Relaxed surfaces of SrZnSi (P63/mmc)

Miller indices refer to the conventional cell with roughly a = 4.3 Å, c = 9.0 Å. A slab's termination, or an adsorbate's site, needn't be the most stable one. Unless it was free, the lattice is the bulk crystal's, which may come from another functional.

A (0001) slab with H added as an adsorbate (HSi8Sr8Zn8), relaxed in RPBE with the first 14 atoms held:
25
Lattice="4.3492 7.5331 0 -4.3492 7.5331 0 0 0 24.571" pbc="T T F"
Sr 0 7.393 6.867
Sr 0 14.926 6.867
Zn 0 2.604 8.563
Si -2.175 8.803 8.575
Si 2.175 8.803 8.575
Zn 0 10.137 8.563
Si 0 5.025 8.935
Zn -2.175 6.2 8.865
Zn 2.175 6.2 8.865
Si 0 12.558 8.935
Sr -2.175 11.234 11.002
Sr 2.175 11.234 11.002
Sr 0 0.066 11.069
Sr 0 7.599 11.069
Zn 0 5.092 13.13
Si -2.178 6.275 13.162
Si 2.178 6.275 13.161
Si 0 2.511 13.272
Zn 0 12.607 13.323
Zn -2.171 8.724 13.507
Zn 2.17 8.724 13.507
Si 0 10.064 13.573
Sr -1.949 3.903 15.403
Sr 1.952 3.903 15.405
H 0.001 4.06 16.805

A (0001) slab with H added as an adsorbate (HSi8Sr8Zn8), relaxed in RPBE with the first 14 atoms held:
25
Lattice="4.3492 7.5331 0 -4.3492 7.5331 0 0 0 24.571" pbc="T T F"
Sr 0 7.393 6.867
Sr 0 14.926 6.867
Zn 0 2.604 8.563
Si -2.175 8.803 8.575
Si 2.175 8.803 8.575
Zn 0 10.137 8.563
Si 0 5.025 8.935
Zn -2.175 6.2 8.865
Zn 2.175 6.2 8.865
Si 0 12.558 8.935
Sr -2.175 11.234 11.002
Sr 2.175 11.234 11.002
Sr 0 0.066 11.069
Sr 0 7.599 11.069
Si -2.213 6.283 13.072
Si 2.213 6.283 13.072
Si 0 2.498 13.316
Zn 0 12.623 13.265
Zn 0 5.263 13.529
Zn -2.203 8.703 13.485
Zn 2.203 8.703 13.485
Si 0 10.03 13.505
Sr -2.095 3.894 15.232
Sr 2.095 3.894 15.232
H 0 5.036 15.472
